Relaxed structures: In0.8125Ga0.1875As0.875Sb0.125/In0.125Al0.875As0.125Sb0.875 on InAs(001)

Each layer is strained to the substrate's lattice, and an alloy is one quasirandom cell.

A superlattice of the two layers (Al21As24Ga5In22Sb24), relaxed in r2SCAN:
96
Lattice="8.6069 0 0 0 8.6069 0 0 0 36.7041" pbc="T T T"
In 0.013 4.329 0.739
In 4.3 4.309 0.765
In 4.316 8.594 0.79
In 8.6 8.577 0.805
As 2.16 4.377 2.275
As 6.453 4.361 2.297
As 2.169 8.527 2.318
As 6.442 8.538 2.346
In 2.153 2.172 3.749
Ga 2.237 6.428 3.656
Ga 6.368 6.438 3.678
In 6.457 2.156 3.826
Sb 0.015 6.431 5.097
As 4.284 6.421 5.08
As 0.042 2.181 5.307
As 4.265 2.172 5.301
In 4.195 8.541 6.688
In 0.13 0.027 6.781
In 4.274 4.356 6.786
In 0.026 4.286 6.876
Sb 6.443 0.012 8.306
As 6.434 4.294 8.321
As 2.17 4.396 8.414
As 2.182 8.509 8.413
Ga 2.152 6.446 9.829
In 2.159 2.153 9.869
In 6.461 6.373 9.9
In 6.447 2.237 9.952
As 0.117 6.436 11.286
As 4.189 6.445 11.264
As 0.019 2.172 11.449
As 4.281 2.166 11.426
In 4.274 8.559 12.848
In 0.032 4.37 12.933
In 4.264 4.357 12.865
In 0.019 8.544 12.886
As 6.411 4.416 14.402
As 2.17 8.52 14.431
As 6.426 8.504 14.38
As 2.188 4.399 14.45
In 6.415 2.143 15.833
Ga 2.248 6.459 15.811
Ga 6.335 6.474 15.806
In 2.177 2.158 15.862
Sb 8.602 6.395 17.207
As 8.599 2.215 17.321
As 4.281 6.481 17.287
As 4.296 2.129 17.431
Al 4.296 4.324 18.639
Al 8.599 4.218 18.716
Al 4.218 8.593 18.736
In 0.075 0.061 18.823
Sb 2.165 4.291 20.228
Sb 6.431 4.298 20.241
As 2.271 0.018 20.297
Sb 6.346 0.005 20.332
Al 2.188 2.061 21.735
Al 2.172 6.551 21.671
Al 6.432 2.171 21.843
Al 6.447 6.437 21.815
Sb 0.031 2.137 23.349
Sb 0.051 6.473 23.281
Sb 4.261 6.459 23.302
Sb 4.279 2.147 23.372
Al 0.039 4.344 24.882
Al 4.267 4.328 24.867
Al 0.02 8.569 24.908
Al 4.282 8.582 24.888
Sb 6.432 4.42 26.388
Sb 6.437 8.49 26.411
Sb 2.177 4.337 26.476
Sb 2.167 8.577 26.491
Al 2.178 2.163 27.982
In 6.433 2.151 28.002
Al 2.264 6.448 28.095
Al 6.323 6.458 28.109
Sb 0.003 6.393 29.507
Sb 0.101 2.219 29.582
As 4.277 6.477 29.597
Sb 4.203 2.134 29.664
Al 4.278 4.422 31.04
Al 0.022 4.329 31.139
Al 4.196 8.496 31.129
In 0.107 8.586 31.216
Sb 6.43 4.314 32.621
Sb 2.178 4.331 32.673
As 2.279 8.574 32.726
Sb 6.35 8.595 32.693
Al 2.195 2.048 34.125
Al 6.433 2.163 34.207
Al 6.447 6.442 34.21
Al 2.185 6.553 34.161
Sb 0.027 2.121 35.704
Sb 4.292 2.141 35.742
Sb 0.021 6.483 35.685
Sb 4.304 6.459 35.73
